Relaxed point defects in InScO3 (R3c)

Each is one defect in a periodic cell, named by the atoms that it adds and removes. Nearby atoms may have rearranged, and its site needn't be the most stable one. Unless it was free, the lattice is the bulk crystal's, which may come from another functional.

One O vacancy (In16O47Sc16), relaxed in r2SCAN:
79
Lattice="5.4118 9.3735 0 0 -18.747 0 0 6.249 -9.6422" pbc="T T T"
O 4.343 -4.628 -8.757
O 1.557 -9.344 -8.74
O 1.961 -6.14 -8.737
O 1.856 -3.332 -8.749
O 1.631 0.038 -8.748
O 4.548 1.346 -8.721
O 1.957 3.25 -8.744
O 4.327 4.764 -8.741
O 1.828 6.055 -8.745
O 4.657 7.929 -8.745
O 4.538 10.725 -8.744
In 3.09 -1.569 -8.254
In 0.006 -6.23 -7.922
In 2.712 7.81 -7.914
In 5.406 12.471 -7.909
Sc 0.085 -0.063 -7.256
Sc 0.019 -9.289 -7.16
Sc 2.703 -4.645 -7.25
Sc 2.704 4.68 -7.248
O 1.067 -10.866 -6.36
O 0.785 -7.653 -6.313
O 3.804 -6.164 -6.334
O 0.87 -4.88 -6.33
O 3.484 -3.007 -6.329
O 1.077 -1.503 -6.282
O 3.622 -0.162 -6.291
O 0.756 1.679 -6.33
O 3.809 3.193 -6.331
O 0.88 4.482 -6.325
O 3.444 6.37 -6.329
O 3.587 9.167 -6.339
In 0.007 -12.504 -5.501
In 2.752 -7.81 -5.514
In 2.709 1.57 -5.495
In 5.41 6.251 -5.511
Sc 2.702 -1.568 -4.938
Sc 0.015 -6.24 -4.826
Sc 0.011 3.13 -4.845
Sc 2.708 7.813 -4.848
O 1.626 -12.431 -3.924
O 1.954 -9.244 -3.932
O 4.332 -7.743 -3.922
O 1.857 -6.446 -3.919
O 4.678 -4.571 -3.909
O 1.618 -3.059 -3.915
O 4.545 -1.77 -3.919
O 1.968 0.129 -3.91
O 4.333 1.648 -3.9
O 1.838 2.925 -3.907
O 4.662 4.812 -3.915
O 4.526 7.603 -3.904
In 2.716 -4.679 -3.102
In 0.007 -0.01 -3.148
In 5.403 -0.009 -3.101
In 2.706 4.683 -3.088
Sc 0.002 -12.494 -2.44
Sc 2.706 -7.82 -2.441
Sc 0.006 -3.148 -2.443
Sc 2.707 1.55 -2.424
O 1.092 -13.993 -1.507
O 0.748 -10.812 -1.512
O 3.812 -9.327 -1.524
O 0.877 -8.012 -1.513
O 3.46 -6.129 -1.51
O 1.094 -4.627 -1.507
O 3.591 -3.343 -1.497
O 0.78 -1.45 -1.519
O 3.8 0.069 -1.505
O 0.844 1.359 -1.478
O 3.447 3.24 -1.497
O 3.579 6.037 -1.501
In 2.699 -10.953 -0.685
In 0.001 -6.256 -0.678
In 5.41 -6.23 -0.692
In 2.753 -1.58 -0.688
Sc 0.055 -0.117 -0.114
Sc 0.033 -9.361 -0.008
Sc 2.689 -4.7 -0.008
Sc 2.708 4.672 -0.01
